Relaxed structures: Fm-3m ZrO2(110) on Cmcm DyCl3(001)

5 cells of ZrO2(110) on 4 of DyCl3(001), with [1-1-2] along [1-10]; the film is strained by +0.6% and −2.9% in the plane and +0.6% along its normal. The learned potential PET-MAD placed the film on the substrate, for up to three pairs of terminations. DFT then relaxed up to 6 Å on each side of the interface, with the rest of the substrate held and the rest of the film rigid, and the same atoms of each slab alone.

The interface (60 Cl, 20 Dy, 110 O and 55 Zr atoms), relaxed in r2SCAN+rVV10:
245
Lattice="-1.8885 5.8993 0 -13.2192 -5.8993 0 0 0 53.76" pbc="T T F"
Cl -11.333 -2.031 6.551
Cl -7.556 -2.031 6.551
Cl -5.667 3.868 6.551
Cl -1.891 3.868 6.551
Cl -11.332 -4.896 8.091
Cl -9.444 1.003 8.091
Cl -5.667 1.003 8.091
Cl -1.89 1.003 8.091
Dy -13.223 -2.992 8.226
Dy -9.446 -2.992 8.226
Dy -7.557 2.907 8.226
Dy -3.78 2.907 8.226
Cl -11.333 -1.72 9.768
Cl -7.556 -1.72 9.768
Cl -5.667 4.179 9.768
Cl -1.89 4.179 9.768
Cl -13.218 -4.163 10.883
Cl -9.441 -4.163 10.883
Cl -7.552 1.736 10.883
Cl -3.775 1.736 10.883
Dy -11.331 -2.869 12.451
Dy -7.554 -2.869 12.451
Cl -13.219 -1.013 12.451
Cl -9.442 -1.013 12.451
Cl -5.665 -1.013 12.451
Dy -5.665 3.03 12.451
Dy -1.888 3.03 12.451
Cl -3.777 4.886 12.451
Cl -13.219 -4.157 14.003
Cl -9.442 -4.157 14.003
Cl -7.554 1.742 14.003
Cl -3.777 1.742 14.003
Cl -11.331 -1.742 15.13
Cl -7.554 -1.742 15.13
Cl -5.665 4.157 15.13
Cl -1.888 4.157 15.13
Cl -11.331 -4.886 16.683
Dy -13.219 -3.03 16.683
Dy -9.442 -3.03 16.683
Cl -9.442 1.013 16.683
Cl -5.665 1.013 16.683
Cl -1.888 1.013 16.683
Dy -7.554 2.869 16.683
Dy -3.777 2.869 16.683
Cl -11.331 -1.742 18.235
Cl -7.554 -1.742 18.235
Cl -5.665 4.157 18.235
Cl -1.888 4.157 18.235
Cl -13.219 -4.157 19.362
Cl -9.442 -4.157 19.362
Cl -7.554 1.742 19.362
Cl -3.777 1.742 19.362
Dy -11.331 -2.869 20.914
Dy -7.554 -2.869 20.914
Cl -13.219 -1.013 20.914
Cl -9.442 -1.013 20.914
Cl -5.665 -1.013 20.914
Dy -5.665 3.03 20.914
Dy -1.888 3.03 20.914
Cl -3.777 4.886 20.914
Cl -13.23 -4.154 22.513
Cl -9.434 -4.16 22.496
Cl -7.545 1.774 22.513
Cl -3.796 1.769 22.527
Cl -11.329 -1.705 23.509
Cl -7.558 -1.665 23.539
Cl -3.772 -1.664 23.547
Cl -1.899 4.196 23.527
Dy -9.423 -2.95 25.083
Dy -13.218 -2.902 25.119
Dy -7.552 3.048 25.132
Dy -3.807 3.056 25.196
Cl -9.403 1.108 25.319
Cl -11.343 -4.768 25.374
Cl -5.695 1.146 25.457
Cl -1.931 1.175 25.461
Cl -11.279 -1.673 26.574
Cl -1.826 4.301 26.591
Cl -7.591 -1.842 26.698
Cl -5.675 4.163 26.703
O -9.885 -3.788 28.998
O -8.39 0.936 29.035
O -0.867 0.862 29.04
O -4.222 2.043 28.989
O -13.302 -2.622 29.057
O -12.594 -0.308 29.092
O -5.037 -0.235 29.105
O -7.622 3.222 29.09
O -3.525 4.48 29.122
O -9.189 -1.483 29.156
Zr -7.825 -3.244 29.293
Zr -11.236 -2.06 29.302
Zr -14.651 -0.891 29.295
Zr -2.952 0.294 29.302
Zr -6.333 1.457 29.308
Zr -13.696 -3.841 30.721
Zr -12.193 0.884 30.728
Zr -3.875 3.252 30.745
Zr -5.393 -1.478 30.77
Zr -8.801 -0.291 30.772
O -11.6 -3.277 30.893
O -7.466 -2.078 30.91
O -10.909 -0.878 30.926
O -3.328 -0.9 30.92
O -14.299 0.297 30.905
O -6.732 0.277 30.924
O -10.111 1.454 30.892
O -2.579 1.473 30.895
O -5.933 2.633 30.9
O -1.783 3.805 30.898
O -9.907 -3.765 32.72
O -13.305 -2.598 32.707
O -9.136 -1.409 32.693
O -12.553 -0.226 32.702
O -5.014 -0.24 32.719
O -0.843 0.938 32.707
O -8.412 0.955 32.729
O -4.227 2.109 32.717
O -7.615 3.297 32.699
O -3.494 4.47 32.696
Zr -7.839 -3.229 32.765
Zr -11.241 -2.046 32.763
Zr -14.633 -0.863 32.762
Zr -2.927 0.315 32.767
Zr -6.321 1.491 32.77
Zr -13.697 -3.818 34.512
O -11.61 -3.229 34.512
O -7.473 -2.048 34.512
Zr -5.387 -1.458 34.512
O -10.872 -0.868 34.512
O -3.301 -0.869 34.512
Zr -8.787 -0.279 34.512
O -14.272 0.312 34.512
O -6.7 0.31 34.512
Zr -12.186 0.901 34.512
O -10.1 1.49 34.512
O -2.563 1.492 34.512
O -5.962 2.672 34.512
Zr -3.877 3.261 34.512
O -1.79 3.85 34.512
O -9.928 -3.818 36.319
Zr -7.842 -3.228 36.32
O -13.327 -2.638 36.319
Zr -11.242 -2.048 36.32
O -9.155 -1.459 36.319
Zr -14.641 -0.868 36.32
O -12.554 -0.28 36.319
O -5.018 -0.278 36.319
Zr -2.932 0.311 36.32
O -8.418 0.902 36.319
O -0.846 0.9 36.319
Zr -6.332 1.491 36.32
O -4.245 2.08 36.319
O -7.644 3.26 36.319
O -3.507 4.441 36.319
Zr -13.697 -3.818 38.128
O -11.61 -3.229 38.127
O -7.473 -2.048 38.127
Zr -5.387 -1.458 38.128
O -10.872 -0.868 38.127
O -3.301 -0.869 38.127
Zr -8.787 -0.279 38.128
O -14.272 0.312 38.127
O -6.7 0.31 38.127
Zr -12.186 0.901 38.128
O -10.1 1.49 38.127
O -2.563 1.492 38.127
O -5.962 2.672 38.127
Zr -3.877 3.261 38.128
O -1.79 3.85 38.127
O -9.928 -3.818 39.935
Zr -7.842 -3.228 39.935
O -13.327 -2.638 39.935
Zr -11.242 -2.048 39.935
O -9.155 -1.459 39.935
Zr -14.641 -0.868 39.935
O -12.554 -0.28 39.935
O -5.018 -0.278 39.935
Zr -2.932 0.311 39.935
O -8.418 0.902 39.935
O -0.846 0.9 39.935
Zr -6.332 1.491 39.935
O -4.245 2.08 39.935
O -7.644 3.26 39.935
O -3.507 4.441 39.935
Zr -13.697 -3.818 41.743
O -11.61 -3.229 41.743
O -7.473 -2.048 41.743
Zr -5.387 -1.458 41.743
O -10.872 -0.868 41.743
O -3.301 -0.869 41.743
Zr -8.787 -0.279 41.743
O -14.272 0.312 41.743
O -6.7 0.31 41.743
Zr -12.186 0.901 41.743
O -10.1 1.49 41.743
O -2.563 1.492 41.743
O -5.962 2.672 41.743
Zr -3.877 3.261 41.743
O -1.79 3.85 41.743
O -9.925 -3.811 43.541
Zr -7.844 -3.227 43.474
O -13.324 -2.631 43.541
Zr -11.243 -2.048 43.474
O -9.154 -1.456 43.541
Zr -14.643 -0.868 43.474
O -12.553 -0.277 43.541
O -5.015 -0.272 43.541
Zr -2.934 0.312 43.474
O -8.414 0.908 43.541
O -0.845 0.903 43.541
Zr -6.333 1.492 43.474
O -4.244 2.083 43.541
O -7.643 3.263 43.541
O -3.504 4.448 43.541
O -11.612 -3.241 45.341
O -7.472 -2.049 45.341
O -10.872 -0.869 45.341
O -3.303 -0.881 45.341
O -14.271 0.31 45.341
O -6.702 0.298 45.341
O -10.101 1.478 45.341
O -2.562 1.49 45.341
O -5.962 2.67 45.341
O -1.792 3.838 45.341
Zr -13.696 -3.821 45.508
Zr -5.387 -1.461 45.508
Zr -8.786 -0.282 45.508
Zr -12.185 0.898 45.508
Zr -3.876 3.258 45.508
Zr -7.842 -3.231 46.938
Zr -11.241 -2.051 46.938
Zr -14.64 -0.871 46.938
Zr -2.932 0.309 46.938
Zr -6.331 1.489 46.938
O -9.918 -3.778 47.19
O -13.317 -2.599 47.19
O -9.164 -1.49 47.19
O -12.563 -0.31 47.19
O -5.008 -0.239 47.19
O -8.407 0.941 47.19
O -0.855 0.87 47.19
O -4.254 2.05 47.19
O -7.653 3.23 47.19
O -3.497 4.48 47.19

The strained slab of Fm-3m ZrO2(110) alone (110 O and 55 Zr atoms), relaxed in r2SCAN+rVV10:
165
Lattice="-1.8885 5.8993 0 -13.2192 -5.8993 0 0 0 32" pbc="T T F"
O -9.926 -3.783 6.935
O -13.326 -2.603 6.936
O -9.177 -1.492 6.948
O -12.576 -0.313 6.948
O -5.016 -0.243 6.936
O -8.416 0.937 6.935
O -0.867 0.867 6.948
O -4.267 2.047 6.948
O -7.666 3.227 6.948
O -3.506 4.476 6.935
Zr -7.86 -3.27 7.182
Zr -11.259 -2.089 7.182
Zr -14.658 -0.909 7.183
Zr -2.95 0.27 7.182
Zr -6.35 1.45 7.182
Zr -13.718 -3.852 8.609
Zr -5.409 -1.493 8.608
Zr -8.808 -0.313 8.609
Zr -12.207 0.867 8.609
Zr -3.898 3.226 8.608
O -11.64 -3.298 8.778
O -7.502 -2.102 8.78
O -10.901 -0.922 8.78
O -3.331 -0.939 8.778
O -6.73 0.241 8.778
O -14.3 0.258 8.781
O -10.129 1.421 8.778
O -2.592 1.438 8.78
O -5.992 2.618 8.78
O -1.821 3.781 8.778
O -9.907 -3.725 10.598
Zr -7.838 -3.222 10.647
O -13.306 -2.545 10.598
O -5.736 -2.547 10.572
Zr -11.238 -2.042 10.647
O -9.135 -1.366 10.572
Zr -14.638 -0.862 10.647
O -12.534 -0.187 10.572
O -4.997 -0.185 10.598
Zr -2.929 0.317 10.647
O -8.396 0.995 10.599
O -0.825 0.993 10.572
Zr -6.328 1.497 10.647
O -4.225 2.173 10.572
O -3.486 4.534 10.599
Zr -13.705 -3.816 12.389
O -11.618 -3.227 12.389
O -7.481 -2.046 12.389
Zr -5.396 -1.457 12.389
O -10.881 -0.866 12.389
O -3.309 -0.868 12.389
Zr -8.795 -0.277 12.389
O -14.28 0.314 12.389
O -6.708 0.312 12.389
Zr -12.194 0.903 12.389
O -10.108 1.492 12.389
O -2.571 1.494 12.389
O -5.971 2.673 12.389
Zr -3.885 3.263 12.389
O -1.798 3.852 12.389
O -9.936 -3.816 14.197
Zr -7.851 -3.226 14.197
O -13.336 -2.636 14.197
Zr -11.25 -2.046 14.197
O -9.163 -1.458 14.197
Zr -14.649 -0.867 14.197
O -12.563 -0.278 14.197
O -5.026 -0.276 14.197
Zr -2.941 0.313 14.197
O -8.426 0.904 14.197
O -0.854 0.902 14.197
Zr -6.34 1.493 14.197
O -4.253 2.082 14.197
O -7.653 3.262 14.197
O -3.516 4.443 14.197
Zr -13.705 -3.816 16.005
O -11.618 -3.227 16.004
O -7.481 -2.046 16.004
Zr -5.396 -1.457 16.005
O -10.881 -0.866 16.004
O -3.309 -0.868 16.004
Zr -8.795 -0.277 16.005
O -14.28 0.314 16.004
O -6.708 0.312 16.004
Zr -12.194 0.903 16.005
O -10.108 1.492 16.004
O -2.571 1.494 16.004
O -5.971 2.673 16.004
Zr -3.885 3.263 16.005
O -1.798 3.852 16.004
O -9.936 -3.816 17.812
Zr -7.851 -3.226 17.813
O -13.336 -2.636 17.812
Zr -11.25 -2.046 17.813
O -9.163 -1.458 17.812
Zr -14.649 -0.867 17.813
O -12.563 -0.278 17.812
O -5.026 -0.276 17.812
Zr -2.941 0.313 17.813
O -8.426 0.904 17.812
O -0.854 0.902 17.812
Zr -6.34 1.493 17.813
O -4.253 2.082 17.812
O -7.653 3.262 17.812
O -3.516 4.443 17.812
Zr -13.705 -3.816 19.62
O -11.618 -3.227 19.62
O -7.481 -2.046 19.62
Zr -5.396 -1.457 19.62
O -10.881 -0.866 19.62
O -3.309 -0.868 19.62
Zr -8.795 -0.277 19.62
O -14.28 0.314 19.62
O -6.708 0.312 19.62
Zr -12.194 0.903 19.62
O -10.108 1.492 19.62
O -2.571 1.494 19.62
O -5.971 2.673 19.62
Zr -3.885 3.263 19.62
O -1.798 3.852 19.62
O -9.933 -3.809 21.419
Zr -7.852 -3.226 21.351
O -13.332 -2.63 21.419
Zr -11.251 -2.046 21.351
O -9.162 -1.455 21.419
Zr -14.651 -0.866 21.351
O -12.562 -0.275 21.419
O -5.023 -0.27 21.419
Zr -2.942 0.314 21.351
O -8.422 0.91 21.419
O -0.853 0.905 21.419
Zr -6.341 1.494 21.351
O -4.252 2.085 21.419
O -7.652 3.265 21.419
O -3.512 4.45 21.419
O -11.62 -3.239 23.218
O -7.481 -2.047 23.218
O -10.88 -0.868 23.218
O -3.311 -0.88 23.218
O -14.279 0.312 23.218
O -6.71 0.3 23.218
O -10.109 1.48 23.218
O -2.571 1.492 23.218
O -5.97 2.672 23.218
O -1.8 3.84 23.218
Zr -13.704 -3.819 23.385
Zr -5.395 -1.46 23.385
Zr -8.794 -0.28 23.385
Zr -12.193 0.9 23.385
Zr -3.884 3.26 23.385
Zr -7.85 -3.229 24.815
Zr -11.249 -2.049 24.815
Zr -14.648 -0.869 24.815
Zr -2.94 0.31 24.815
Zr -6.339 1.49 24.815
O -9.926 -3.777 25.067
O -13.325 -2.597 25.067
O -9.172 -1.488 25.067
O -12.571 -0.308 25.067
O -5.016 -0.237 25.067
O -8.415 0.943 25.067
O -0.863 0.872 25.067
O -4.262 2.052 25.067
O -7.661 3.231 25.067
O -3.505 4.482 25.067
